Relaxed structures from a DFT study of the (120) twin boundary in C54 TiSi2

They can include metastable forms and reference structures, such as a clean host or a free molecule. Learned potentials proposed many of the starting structures, and made any amorphous part.

One form of the boundary (128 Si and 64 Ti atoms), relaxed in r2SCAN:
192
Lattice="12.7822 -6.3058 0 4.2607 6.3058 0 0 0 25.3265" pbc="T T T"
Ti 8.718 -0.905 0.118
Ti 4.479 5.444 0.073
Si 6.596 0.479 0.343
Si 15.119 0.49 0.389
Si 13.004 -4.494 0.661
Si 8.724 1.789 0.662
Ti 10.859 -3.131 0.918
Ti 6.598 3.173 0.878
Si 4.468 -1.768 1.125
Si 12.999 -1.76 1.164
Si 2.345 -0.454 1.401
Si 10.859 -0.456 1.425
Ti 4.466 0.943 1.648
Ti 12.99 0.922 1.708
Si 2.338 2.328 1.897
Si 10.863 2.306 1.88
Si 8.732 -2.709 2.249
Si 4.471 3.618 2.207
Ti 6.591 -1.351 2.457
Ti 15.118 -1.333 2.528
Si 0.192 0.054 2.623
Si 8.731 -0.001 2.68
Si 10.86 -4.936 3.045
Si 6.624 1.319 2.991
Ti 13.011 -3.573 3.275
Ti 8.754 2.677 3.256
Si 10.869 -2.18 3.482
Si 6.601 4.109 3.493
Si 4.443 -0.857 3.677
Si 12.987 -0.819 3.774
Ti 2.314 0.541 3.897
Ti 10.86 0.51 3.929
Si 4.502 1.924 4.07
Si 12.976 1.815 4.33
Si 6.616 -3.185 4.618
Si 2.302 3.104 4.749
Ti 8.757 -1.813 4.821
Ti 4.457 4.588 4.751
Si 6.691 -0.444 4.998
Si 12.843 -5.402 5.162
Si 15.088 -0.419 5.249
Si 8.775 0.772 5.334
Ti 10.816 -3.951 5.648
Ti 6.635 2.243 5.578
Si 8.721 3.742 5.555
Si 12.899 -2.411 5.67
Si 10.757 -0.998 6.108
Si 1.943 -0.199 6.264
Ti 3.802 1.692 6.521
Ti 13.025 0.064 6.635
Si 8.554 -3.642 6.803
Si 5.122 3.842 6.945
Si 5.906 0.36 7.047
Ti 14.903 -2.302 7.245
Ti 6.337 -2.206 7.258
Si 3.998 -0.954 7.267
Si 12.567 -3.639 7.624
Si 8.489 2.599 7.622
Si 10.674 1.325 7.669
Ti 16.828 -0.049 7.871
Ti 8.343 0.032 7.983
Si 1.847 1.481 8.046
Si 10.476 -1.344 8.419
Si 6.174 4.971 8.711
Ti 10.402 -4.03 8.834
Si 8.356 -2.471 8.813
Ti 6.203 2.284 8.812
Si 3.907 3.501 8.89
Si 14.675 -0.448 9.173
Si 4.076 0.819 9.166
Si 12.609 0.825 9.207
Si 6.242 -0.44 9.46
Ti 4.092 -1.83 9.696
Ti 12.576 -1.813 9.655
Si 10.468 3.074 9.801
Si 14.618 -3.216 10.014
Si 12.517 -4.537 10.162
Si 8.332 1.818 10.194
Ti 10.465 0.46 10.409
Ti 1.911 0.467 10.507
Si 4.059 5.371 10.649
Si 8.354 -0.873 10.74
Si 10.469 -2.236 11
Si 6.202 4.071 11.088
Ti 8.32 -3.602 11.184
Ti 4.046 2.682 11.255
Si 10.424 -4.992 11.413
Si 6.187 1.325 11.453
Si 4.065 0.011 11.815
Si 12.576 0.006 11.755
Ti 6.2 -1.357 11.988
Ti 14.709 -1.366 11.967
Si 12.581 -2.744 12.229
Si 8.34 3.558 12.258
Si 10.469 2.261 12.531
Si 1.916 2.241 12.588
Ti 12.564 -5.444 12.736
Ti 8.325 0.905 12.781
Si 10.447 -0.479 13.006
Si 1.924 -0.49 13.053
Si 8.319 -1.789 13.325
Si 4.039 4.494 13.324
Ti 10.445 -3.173 13.541
Ti 6.184 3.131 13.582
Si 4.044 1.76 13.827
Si 12.575 1.768 13.788
Si 6.184 0.456 14.088
Si 14.698 0.454 14.064
Ti 12.577 -0.943 14.311
Ti 4.053 -0.922 14.371
Si 6.18 -2.306 14.543
Si 14.705 -2.328 14.56
Si 12.572 -3.618 14.87
Si 8.311 2.709 14.913
Ti 10.452 1.351 15.12
Ti 1.925 1.333 15.191
Si 16.851 -0.054 15.286
Si 8.312 0.001 15.343
Si 10.419 -1.319 15.654
Si 6.183 4.936 15.709
Ti 8.289 -2.677 15.919
Ti 4.032 3.573 15.938
Si 6.174 2.18 16.145
Si 10.442 -4.109 16.157
Si 12.6 0.857 16.34
Si 4.056 0.819 16.437
Ti 6.182 -0.51 16.592
Ti 14.729 -0.541 16.56
Si 12.541 -1.924 16.733
Si 4.067 -1.815 16.993
Si 10.427 3.185 17.282
Ti 12.586 -4.588 17.414
Si 14.741 -3.104 17.412
Ti 8.286 1.813 17.484
Si 10.352 0.444 17.661
Si 4.2 5.402 17.825
Si 1.955 0.419 17.913
Si 8.268 -0.772 17.997
Si 8.322 -3.742 18.218
Ti 10.408 -2.243 18.241
Si 4.144 2.411 18.334
Ti 6.227 3.951 18.311
Si 6.286 0.998 18.772
Si 15.1 0.199 18.927
Ti 13.241 -1.692 19.184
Ti 4.018 -0.064 19.299
Si 8.489 3.642 19.467
Si 11.921 -3.842 19.608
Si 11.137 -0.359 19.71
Si 13.045 0.954 19.93
Ti 10.706 2.206 19.921
Ti 2.14 2.302 19.908
Si 8.554 -2.599 20.285
Si 6.369 -1.325 20.332
Si 4.476 3.639 20.287
Ti 0.215 0.049 20.534
Ti 8.7 -0.032 20.646
Si 15.196 -1.481 20.709
Si 6.567 1.344 21.082
Si 10.869 -4.971 21.374
Ti 10.84 -2.284 21.475
Si 8.687 2.471 21.476
Ti 6.641 4.03 21.497
Si 13.136 -3.501 21.554
Si 12.967 -0.819 21.829
Si 2.368 0.448 21.837
Si 4.434 -0.825 21.87
Si 10.801 0.44 22.124
Ti 4.467 1.813 22.318
Ti 12.951 1.83 22.359
Si 6.575 -3.074 22.464
Si 2.425 3.216 22.677
Si 4.526 4.537 22.825
Si 8.711 -1.818 22.857
Ti 6.578 -0.46 23.073
Ti 15.132 -0.467 23.171
Si 12.984 -5.371 23.312
Si 8.689 0.873 23.403
Si 6.574 2.236 23.663
Si 10.841 -4.071 23.751
Ti 8.723 3.602 23.848
Ti 12.997 -2.682 23.918
Si 10.856 -1.325 24.116
Si 6.619 4.992 24.076
Si 4.467 -0.006 24.418
Si 12.978 -0.011 24.478
Ti 2.334 1.366 24.631
Ti 10.843 1.357 24.651
Si 8.702 -3.558 24.921
Si 4.462 2.744 24.893
Si 6.574 -2.261 25.194
Si 15.127 -2.241 25.251

One form of the boundary (64 Si and 32 Ti atoms), relaxed in r2SCAN:
96
Lattice="4.2607 -6.3058 0 4.2607 6.3058 0 0 0 25.4765" pbc="T T T"
Si 6.642 2.286 0.054
Si 4.517 -2.712 0.401
Ti 2.369 -1.342 0.64
Si 4.51 0.013 0.86
Si 2.394 1.331 1.185
Ti 4.521 2.703 1.427
Si 6.651 -2.208 1.704
Si 4.482 5.395 2.014
Ti 6.651 0.503 2.124
Si 4.541 -4.49 2.417
Si 2.438 -3.153 2.659
Ti 4.534 -1.815 2.981
Si 2.362 -0.443 3.193
Si 4.541 0.808 3.506
Ti 2.392 2.237 3.769
Si 4.579 3.633 3.865
Si 6.699 1.488 4.566
Ti 0.27 -0.006 4.748
Si 4.504 -3.621 5.029
Ti 2.293 -2.223 5.381
Si 4.575 -0.907 5.358
Si 2.969 4.052 5.496
Si 2.666 0.384 5.609
Ti 4.681 1.847 6.099
Si 6.577 -0.081 6.344
Si 4.125 -2.533 7.132
Ti 1.915 2.249 7.098
Si 4.153 -5.472 7.565
Si 1.871 -0.512 7.65
Ti 3.958 4.523 7.843
Si 6.177 3.109 7.908
Si 3.993 1.893 8.576
Ti 6.155 0.517 8.77
Si 4.044 -0.885 9.017
Si 6.136 -2.22 9.179
Ti 3.98 -3.626 9.454
Si 1.862 1.316 9.693
Si 8.27 -0.01 10.063
Ti 1.891 -1.373 10.221
Si 4.005 3.586 10.458
Si 6.139 2.296 10.817
Ti 4.01 0.914 11.025
Si 6.132 -0.475 11.293
Si 4.006 -1.785 11.571
Ti 6.141 -3.148 11.815
Si 4.015 -4.522 12.06
Si 1.888 0.483 12.36
Ti 4.017 5.413 12.611
Si 1.879 -2.286 12.793
Si 4.005 2.712 13.139
Ti 6.153 1.342 13.378
Si 4.012 -0.013 13.598
Si 6.128 -1.331 13.923
Ti 4 -2.703 14.165
Si 1.871 2.208 14.442
Si 4.039 -5.395 14.752
Ti 1.871 -0.503 14.862
Si 3.98 4.49 15.156
Si 6.083 3.153 15.397
Ti 3.988 1.815 15.72
Si 6.16 0.443 15.932
Si 3.98 -0.808 16.244
Ti 6.13 -2.237 16.508
Si 3.943 -3.633 16.603
Si 1.822 -1.488 17.304
Ti 8.252 0.006 17.486
Si 4.018 3.621 17.767
Si 3.947 0.907 18.096
Ti 6.229 2.223 18.119
Si 5.552 -4.052 18.234
Si 5.855 -0.384 18.347
Ti 3.841 -1.847 18.837
Si 1.945 0.081 19.082
Ti 6.606 -2.249 19.837
Si 4.397 2.533 19.87
Si 4.369 5.472 20.303
Si 6.65 0.512 20.388
Ti 4.564 -4.523 20.582
Si 2.344 -3.109 20.646
Si 4.529 -1.893 21.315
Ti 2.367 -0.517 21.509
Si 4.478 0.885 21.755
Si 2.386 2.22 21.917
Ti 4.541 3.626 22.192
Si 6.66 -1.316 22.431
Si 0.251 0.01 22.801
Ti 6.631 1.373 22.959
Si 4.516 -3.586 23.196
Si 2.382 -2.296 23.555
Ti 4.511 -0.914 23.763
Si 2.389 0.475 24.031
Si 4.516 1.785 24.31
Ti 2.381 3.148 24.553
Si 4.507 4.522 24.798
Si 6.634 -0.483 25.098
Ti 4.504 -5.413 25.349

One form of the boundary (64 Si and 32 Ti atoms), relaxed in r2SCAN:
96
Lattice="4.2607 -6.3058 0 4.2607 6.3058 0 0 0 25.4662" pbc="T T T"
Si 4.043 -0.923 0.079
Si 1.925 0.388 0.387
Ti 4.067 1.766 0.646
Si 6.191 -3.154 0.859
Si 4.05 4.452 1.207
Ti 6.169 -0.496 1.39
Si 4.035 -5.452 1.607
Si 6.198 2.182 2.003
Ti 4.041 -2.686 2.157
Si 1.923 -1.32 2.452
Si 4.063 0.018 2.737
Ti 1.91 1.345 2.945
Si 4.107 2.662 3.217
Si 6.185 -2.235 3.509
Ti 4.048 5.425 3.798
Si 3.962 -4.533 3.934
Si 4.024 -1.605 4.616
Ti 6.183 3.2 4.712
Si 1.931 -0.463 5.021
Si 6.769 0.661 5.326
Si 1.84 2.224 5.345
Ti 4.165 0.948 5.39
Si 3.752 3.547 5.591
Ti 5.916 -1.496 6.229
Si 4.037 -3.415 6.36
Ti 4.425 5.493 7.048
Si 2.284 0.637 7.106
Si 2.199 -2.296 7.514
Si 4.47 2.665 7.663
Ti 6.632 1.4 7.849
Si 4.447 -0.036 7.936
Si 6.643 -1.208 8.627
Ti 4.457 -2.606 8.764
Si 2.31 2.323 9.008
Si 4.479 -5.327 9.165
Ti 2.375 -0.433 9.441
Si 4.508 4.503 9.688
Si 2.355 -3.131 10.055
Ti 4.467 1.817 10.211
Si 6.614 0.483 10.468
Si 4.482 -0.816 10.812
Ti 6.615 -2.198 11.037
Si 4.487 -3.583 11.289
Si 2.357 1.415 11.57
Ti 0.221 0.047 11.797
Si 2.347 -1.332 12.04
Si 4.474 3.668 12.356
Ti 6.608 2.307 12.621
Si 4.478 0.923 12.812
Si 6.596 -0.388 13.12
Ti 4.454 -1.766 13.38
Si 2.331 3.154 13.592
Si 4.471 -4.452 13.941
Ti 2.352 0.496 14.123
Si 4.486 5.452 14.34
Si 2.324 -2.182 14.736
Ti 4.481 2.686 14.891
Si 6.598 1.32 15.185
Si 4.459 -0.018 15.47
Ti 6.611 -1.345 15.679
Si 4.415 -2.662 15.95
Si 2.336 2.235 16.242
Ti 4.473 -5.425 16.531
Si 4.56 4.533 16.667
Si 4.497 1.605 17.349
Ti 2.338 -3.2 17.445
Si 6.59 0.463 17.754
Si 6.682 -2.224 18.078
Ti 4.357 -0.948 18.124
Si 1.752 -0.661 18.059
Si 4.769 -3.547 18.324
Ti 2.605 1.496 18.962
Si 4.484 3.415 19.093
Ti 4.097 -5.493 19.781
Si 6.238 -0.637 19.839
Si 6.322 2.296 20.247
Si 4.051 -2.665 20.396
Ti 1.89 -1.4 20.583
Si 4.074 0.036 20.669
Si 1.879 1.208 21.36
Ti 4.064 2.606 21.497
Si 6.212 -2.323 21.741
Si 4.042 5.327 21.899
Ti 6.147 0.433 22.174
Si 4.014 -4.503 22.421
Si 6.167 3.131 22.788
Ti 4.054 -1.817 22.945
Si 1.908 -0.483 23.201
Si 4.039 0.816 23.545
Ti 1.906 2.198 23.77
Si 4.035 3.583 24.022
Si 6.165 -1.415 24.303
Ti 8.3 -0.047 24.53
Si 6.175 1.332 24.773
Si 4.047 -3.668 25.089
Ti 1.913 -2.307 25.354

One form of the boundary (64 Si and 32 Ti atoms), relaxed in r2SCAN:
96
Lattice="4.2607 -6.3058 0 4.2607 6.3058 0 0 0 25.3476" pbc="T T T"
Ti 4.172 0.034 0.079
Si 6.305 1.4 0.287
Si 4.176 2.72 0.614
Ti 2.043 -2.212 0.847
Si 4.167 5.464 1.099
Si 2.036 0.463 1.394
Ti 4.17 -4.46 1.599
Si 6.316 -3.1 1.861
Si 4.186 -1.782 2.163
Ti 6.314 -0.409 2.455
Si 4.162 0.968 2.615
Si 6.277 2.309 2.883
Ti 4.162 3.652 3.258
Si 2.06 -1.287 3.406
Si 8.453 -0.017 3.796
Ti 2.043 1.381 3.979
Si 4.125 -3.599 4.101
Si 6.231 -2.367 4.521
Ti 4.249 -0.821 4.715
Si 6.33 0.713 4.856
Si 4.141 1.812 5.26
Ti 6.255 3.229 5.594
Si 4.134 4.706 5.827
Si 2.084 -0.454 5.949
Ti 4.26 -5.281 6.372
Si 4.315 -2.771 6.381
Si 6.476 -0.443 6.913
Ti 2.314 3.213 7.262
Si 4.366 1.816 7.624
Si 2.143 0.675 7.967
Ti 4.269 -0.845 8.076
Si 2.297 -2.405 8.297
Si 4.392 -3.611 8.684
Ti 6.484 1.346 8.856
Si 0.038 -0.054 9.053
Si 6.477 -1.356 9.374
Ti 4.358 3.581 9.627
Si 2.236 2.257 9.936
Si 4.352 0.901 10.211
Ti 2.188 -0.482 10.339
Si 4.339 -1.837 10.649
Si 2.217 -3.161 10.961
Ti 4.346 -4.533 11.195
Si 6.477 0.402 11.43
Si 4.345 5.407 11.724
Ti 6.479 -2.268 11.977
Si 4.345 2.649 12.202
Si 2.212 1.33 12.525
Ti 4.349 -0.034 12.753
Si 2.216 -1.4 12.961
Si 4.345 -2.72 13.288
Ti 6.478 2.212 13.521
Si 4.354 -5.464 13.773
Si 6.485 -0.463 14.067
Ti 4.351 4.46 14.272
Si 2.205 3.1 14.534
Si 4.336 1.782 14.837
Ti 2.207 0.409 15.129
Si 4.36 -0.968 15.289
Si 2.244 -2.309 15.557
Ti 4.359 -3.652 15.932
Si 6.461 1.287 16.08
Si 0.069 0.017 16.47
Ti 6.479 -1.381 16.653
Si 4.396 3.599 16.775
Si 2.291 2.367 17.194
Ti 4.272 0.821 17.389
Si 2.191 -0.713 17.529
Si 4.38 -1.812 17.934
Ti 2.267 -3.229 18.267
Si 4.387 -4.706 18.5
Si 6.438 0.454 18.622
Ti 4.262 5.281 19.046
Si 4.207 2.771 19.054
Si 2.046 0.443 19.587
Ti 6.208 -3.213 19.935
Si 4.155 -1.816 20.298
Si 6.379 -0.675 20.641
Ti 4.253 0.845 20.749
Si 6.224 2.405 20.971
Si 4.129 3.611 21.358
Ti 2.038 -1.346 21.53
Si 8.484 0.054 21.727
Si 2.045 1.356 22.048
Ti 4.163 -3.581 22.3
Si 6.286 -2.257 22.61
Si 4.169 -0.901 22.885
Ti 6.334 0.482 23.013
Si 4.183 1.837 23.322
Si 6.304 3.161 23.635
Ti 4.175 4.533 23.869
Si 2.045 -0.402 24.104
Si 4.176 -5.407 24.398
Ti 2.043 2.268 24.651
Si 4.177 -2.649 24.876
Si 6.31 -1.33 25.199

The cleaved cell (128 Si and 64 Ti atoms, net moment 1 μB), relaxed in r2SCAN:
192
Lattice="12.7822 -6.3058 0 4.2607 6.3058 0 0 0 38.3265" pbc="T T F"
Ti 4.115 1.789 6.702
Si 4.534 4.277 6.654
Si 6.156 0.392 6.875
Si 4.086 -0.88 7.161
Ti 6.219 -2.18 7.394
Ti 14.783 -2.298 7.452
Si 12.632 -3.609 7.642
Si 8.467 2.738 7.757
Si 10.522 1.33 7.943
Si 1.947 1.46 7.984
Ti 16.83 0.047 8.165
Ti 8.282 0.069 8.171
Si 6.218 5.001 8.33
Si 10.419 -1.25 8.497
Si 8.344 -2.595 8.668
Ti 6.21 2.234 8.844
Si 4.025 3.591 8.869
Ti 10.481 -3.98 8.95
Si 4.075 0.827 9.169
Si 12.573 0.877 9.173
Si 14.637 -0.386 9.266
Si 6.176 -0.431 9.473
Ti 4.038 -1.79 9.72
Ti 12.561 -1.823 9.694
Si 14.682 -3.229 9.946
Si 10.427 3.126 9.911
Si 12.579 -4.49 10.253
Si 8.3 1.838 10.275
Ti 1.933 0.443 10.496
Ti 10.451 0.49 10.528
Si 8.322 -0.927 10.697
Si 4.052 5.386 10.693
Si 10.45 -2.191 11.056
Si 6.175 4.078 11.051
Ti 8.314 -3.588 11.245
Ti 4.052 2.705 11.312
Si 10.454 -4.955 11.483
Si 6.178 1.336 11.523
Si 4.057 0.011 11.845
Si 12.596 0.026 11.783
Ti 14.712 -1.356 12.025
Ti 6.195 -1.349 12.061
Si 12.576 -2.725 12.286
Si 8.315 3.589 12.307
Si 1.92 2.248 12.605
Si 10.455 2.285 12.612
Ti 12.574 -5.429 12.816
Ti 8.315 0.916 12.843
Si 1.932 -0.487 13.082
Si 10.454 -0.464 13.062
Si 8.322 -1.778 13.371
Si 4.047 4.508 13.37
Ti 10.444 -3.157 13.608
Ti 6.179 3.141 13.63
Si 12.571 1.776 13.846
Si 4.04 1.77 13.874
Si 6.181 0.47 14.147
Si 14.699 0.468 14.119
Ti 4.05 -0.901 14.429
Ti 12.583 -0.924 14.376
Si 6.183 -2.287 14.604
Si 14.71 -2.319 14.606
Si 12.575 -3.601 14.933
Si 8.304 2.729 14.974
Ti 1.926 1.34 15.234
Ti 10.447 1.365 15.183
Si 16.85 -0.046 15.346
Si 8.305 0.019 15.407
Si 10.417 -1.302 15.714
Si 6.181 4.947 15.76
Ti 8.289 -2.66 15.984
Ti 4.031 3.584 15.994
Si 10.439 -4.093 16.221
Si 6.173 2.194 16.203
Si 12.599 0.871 16.401
Si 4.052 0.832 16.495
Ti 14.726 -0.529 16.618
Ti 6.178 -0.495 16.66
Si 12.536 -1.911 16.795
Si 4.062 -1.805 17.053
Si 10.424 3.197 17.345
Ti 12.583 -4.575 17.474
Si 14.74 -3.092 17.47
Ti 8.283 1.828 17.546
Si 10.347 0.454 17.722
Si 4.2 5.413 17.884
Si 1.953 0.429 17.971
Si 8.261 -0.756 18.069
Si 8.318 -3.725 18.282
Ti 10.403 -2.227 18.3
Si 4.142 2.427 18.393
Ti 6.226 3.964 18.376
Si 6.271 1.035 18.828
Si 15.103 0.207 18.988
Ti 13.243 -1.682 19.244
Ti 4.015 -0.05 19.362
Si 8.486 3.652 19.535
Si 11.917 -3.828 19.665
Si 11.135 -0.347 19.772
Si 13.045 0.967 19.983
Ti 10.704 2.219 19.988
Ti 2.142 2.313 19.965
Si 8.553 -2.586 20.353
Si 6.368 -1.312 20.375
Si 4.478 3.646 20.355
Ti 0.221 0.057 20.591
Ti 8.704 -0.019 20.717
Si 15.199 -1.472 20.767
Si 6.563 1.34 21.146
Si 10.867 -4.963 21.427
Ti 10.838 -2.273 21.542
Si 8.685 2.482 21.546
Si 13.134 -3.494 21.609
Ti 6.642 4.04 21.566
Si 4.447 -0.817 21.929
Si 12.966 -0.808 21.882
Si 2.375 0.454 21.895
Si 10.803 0.457 22.19
Ti 4.47 1.818 22.39
Ti 12.949 1.847 22.414
Si 6.574 -3.061 22.538
Si 2.425 3.221 22.733
Si 8.712 -1.804 22.925
Si 4.528 4.537 22.899
Ti 6.581 -0.451 23.162
Ti 15.132 -0.461 23.223
Si 12.985 -5.371 23.373
Si 8.698 0.887 23.475
Si 6.578 2.244 23.734
Si 10.841 -4.051 23.798
Ti 8.728 3.617 23.929
Ti 12.996 -2.666 23.968
Si 6.62 5.005 24.14
Si 10.855 -1.303 24.184
Si 4.47 0.005 24.5
Si 12.981 0.009 24.517
Ti 2.338 1.367 24.692
Ti 10.846 1.368 24.742
Si 8.701 -3.533 24.968
Si 4.457 2.744 24.969
Si 6.578 -2.245 25.281
Si 15.126 -2.243 25.307
Ti 8.724 -0.879 25.52
Ti 4.482 5.444 25.47
Si 6.586 0.49 25.755
Si 15.125 0.497 25.764
Si 13.001 -4.494 26.043
Si 8.724 1.804 26.083
Ti 10.848 -3.113 26.284
Ti 6.589 3.176 26.26
Si 4.469 -1.766 26.527
Si 12.996 -1.748 26.522
Si 2.346 -0.44 26.805
Si 10.865 -0.442 26.851
Ti 4.466 0.936 27.101
Ti 12.986 0.947 27.055
Si 2.333 2.294 27.306
Si 10.84 2.292 27.347
Si 8.713 -2.68 27.63
Si 4.431 3.571 27.627
Ti 6.567 -1.336 27.933
Ti 15.127 -1.316 27.868
Si 0.213 0.062 28.028
Si 8.737 0.064 28.073
Si 10.909 -4.98 28.407
Si 6.6 1.308 28.452
Ti 12.994 -3.538 28.572
Ti 8.724 2.748 28.682
Si 6.534 4.075 28.699
Si 10.87 -2.183 28.851
Si 4.427 -0.853 29.137
Si 12.995 -0.948 29.22
Ti 2.278 0.477 29.379
Ti 10.876 0.469 29.502
Si 13.076 1.781 29.473
Si 4.387 1.923 29.769
Si 2.324 3.163 29.934
Si 6.486 -2.934 30.146
Ti 8.772 -1.747 30.206
Ti 4.54 4.621 30.155
Si 6.518 -0.329 30.491
Si 15.167 -0.298 30.461
Si 12.953 -5.225 30.646
Si 8.614 0.863 30.558
Ti 10.779 -3.943 30.914
Ti 6.563 2.272 30.903
Si 7.053 4.77 30.945
Si 13.018 -2.691 31.16
Si 10.936 -1.371 31.442
Si 8.826 3.153 31.488
Si 8.117 -3.912 31.627
Ti 12.979 -0.028 31.673

The cleaved cell (128 Si and 64 Ti atoms, net moment 0.7 μB), relaxed in r2SCAN with forces of up to 0.15 eV/Å left:
192
Lattice="12.7822 -6.3058 0 4.2607 6.3058 0 0 0 38.3265" pbc="T T F"
Si 1.928 -0.148 6.198
Si 4.406 4.423 6.364
Ti 4.01 1.876 6.593
Si 6.05 0.46 6.847
Si 4.009 -0.958 7.125
Ti 14.796 -2.195 7.415
Ti 6.177 -2.104 7.366
Si 12.616 -3.53 7.588
Si 1.898 1.558 7.938
Si 8.635 2.589 7.868
Ti 12.642 -6.23 8.133
Ti 8.211 0.012 8.101
Si 8.288 -2.801 8.508
Si 10.282 -1.425 8.525
Si 6.168 4.951 8.497
Si 4.087 3.595 8.685
Ti 10.507 -4.008 8.922
Ti 6.21 2.228 8.86
Si 4.054 0.823 9.07
Si 14.724 -0.388 9.313
Si 12.682 0.931 9.301
Si 6.164 -0.434 9.451
Ti 4.046 -1.809 9.702
Ti 12.56 -1.768 9.656
Si 10.441 3.069 9.813
Si 14.699 -3.15 9.936
Si 12.602 -4.458 10.213
Si 8.328 1.785 10.244
Ti 10.472 0.416 10.416
Ti 1.928 0.472 10.479
Si 8.317 -0.962 10.638
Si 4.056 5.393 10.676
Si 10.452 -2.229 11.028
Si 6.19 4.072 11.059
Ti 8.313 -3.588 11.24
Ti 4.062 2.691 11.248
Si 10.453 -4.978 11.451
Si 6.181 1.311 11.485
Si 4.062 0.003 11.807
Si 12.587 0.027 11.791
Ti 6.193 -1.39 12
Ti 14.715 -1.357 12
Si 12.582 -2.729 12.263
Si 8.322 3.555 12.264
Si 1.932 2.25 12.572
Si 10.456 2.245 12.568
Ti 12.585 -5.423 12.79
Ti 8.321 0.888 12.796
Si 1.935 -0.491 13.047
Si 10.448 -0.493 13.023
Si 8.316 -1.799 13.341
Si 4.05 4.494 13.334
Ti 10.448 -3.171 13.588
Ti 6.187 3.131 13.594
Si 4.049 1.757 13.832
Si 12.576 1.758 13.818
Si 6.183 0.452 14.107
Si 14.707 0.457 14.097
Ti 12.58 -0.932 14.342
Ti 4.053 -0.916 14.394
Si 6.182 -2.305 14.567
Si 14.711 -2.326 14.579
Si 12.583 -3.612 14.898
Si 8.307 2.711 14.936
Ti 10.45 1.348 15.149
Ti 1.932 1.334 15.203
Si 16.858 -0.055 15.318
Si 8.311 0.002 15.372
Si 10.423 -1.313 15.687
Si 6.186 4.934 15.727
Ti 8.293 -2.674 15.944
Ti 4.038 3.573 15.96
Si 10.446 -4.105 16.19
Si 6.177 2.179 16.171
Si 12.604 0.859 16.374
Si 4.056 0.82 16.459
Ti 6.183 -0.51 16.616
Ti 14.734 -0.54 16.588
Si 12.543 -1.924 16.764
Si 4.067 -1.816 17.017
Si 10.43 3.188 17.308
Ti 12.594 -4.588 17.44
Si 14.749 -3.103 17.439
Ti 8.289 1.815 17.508
Si 10.352 0.444 17.692
Si 1.961 0.418 17.941
Si 4.208 5.401 17.851
Si 8.266 -0.771 18.028
Si 8.325 -3.736 18.247
Ti 10.411 -2.242 18.267
Ti 6.232 3.952 18.341
Si 4.152 2.411 18.362
Si 6.287 1.002 18.801
Si 15.113 0.193 18.957
Ti 13.252 -1.693 19.211
Ti 4.02 -0.061 19.338
Si 8.493 3.641 19.498
Si 11.933 -3.841 19.633
Si 11.146 -0.358 19.738
Si 13.055 0.959 19.948
Ti 2.148 2.302 19.933
Ti 10.711 2.211 19.952
Si 8.559 -2.59 20.313
Si 4.489 3.63 20.325
Si 6.371 -1.319 20.355
Ti 0.232 0.043 20.559
Si 15.209 -1.486 20.735
Ti 8.71 -0.024 20.674
Si 6.572 1.337 21.118
Si 10.876 -4.973 21.393
Ti 10.846 -2.284 21.5
Si 8.695 2.477 21.513
Ti 6.648 4.03 21.538
Si 13.144 -3.504 21.58
Si 4.451 -0.824 21.907
Si 12.973 -0.821 21.852
Si 2.38 0.448 21.869
Si 10.808 0.448 22.15
Ti 4.481 1.811 22.365
Ti 12.957 1.836 22.378
Si 6.583 -3.067 22.504
Si 2.436 3.212 22.707
Si 8.721 -1.81 22.886
Si 4.538 4.527 22.875
Ti 6.587 -0.456 23.127
Ti 15.144 -0.47 23.185
Si 12.998 -5.382 23.348
Si 8.7 0.882 23.441
Si 6.586 2.244 23.702
Si 10.849 -4.067 23.762
Ti 13.005 -2.68 23.94
Ti 8.734 3.608 23.894
Si 10.864 -1.316 24.145
Si 6.63 4.995 24.121
Si 4.483 -0.005 24.478
Si 12.992 -0.007 24.49
Ti 2.35 1.361 24.666
Ti 10.849 1.362 24.697
Si 8.704 -3.54 24.921
Si 4.476 2.738 24.958
Si 6.576 -2.246 25.245
Si 15.137 -2.255 25.281
Ti 4.493 5.434 25.447
Ti 8.725 -0.888 25.473
Si 6.596 0.489 25.736
Si 15.142 0.488 25.725
Si 13.017 -4.506 26.028
Si 8.732 1.805 26.033
Ti 10.858 -3.127 26.236
Ti 6.607 3.182 26.273
Si 4.465 -1.757 26.524
Si 13 -1.76 26.494
Si 2.344 -0.43 26.789
Si 10.861 -0.448 26.806
Ti 13.002 0.929 27.001
Ti 4.481 0.929 27.073
Si 2.363 2.317 27.275
Si 10.862 2.291 27.269
Si 8.722 -2.688 27.566
Si 4.487 3.587 27.653
Ti 15.127 -1.328 27.836
Ti 6.589 -1.32 27.857
Si 0.22 0.042 28.027
Si 8.734 0.049 28.066
Si 10.902 -5.006 28.373
Si 6.602 1.341 28.429
Ti 13.002 -3.574 28.58
Ti 8.752 2.706 28.615
Si 10.872 -2.198 28.776
Si 6.635 4.112 29.002
Si 4.466 -0.869 29.137
Si 12.998 -0.965 29.195
Ti 2.288 0.49 29.34
Ti 10.877 0.478 29.401
Si 13.053 1.833 29.383
Si 4.425 1.899 29.713
Si 2.339 3.151 29.886
Si 6.453 -2.932 30.058
Ti 8.759 -1.786 30.126
Ti 4.46 4.588 30.101
Si 6.578 -0.312 30.405
Si 15.162 -0.309 30.456
Si 12.966 -5.311 30.662
Si 8.737 0.958 30.687
Ti 10.751 -3.977 30.882
Ti 6.609 2.275 30.909
Si 8.527 3.855 31.026
Si 13.015 -2.702 31.166
Si 10.937 -1.426 31.297
Si 8.165 -3.869 31.589
Ti 12.967 -0.019 31.643
Si 10.617 0.823 32.129
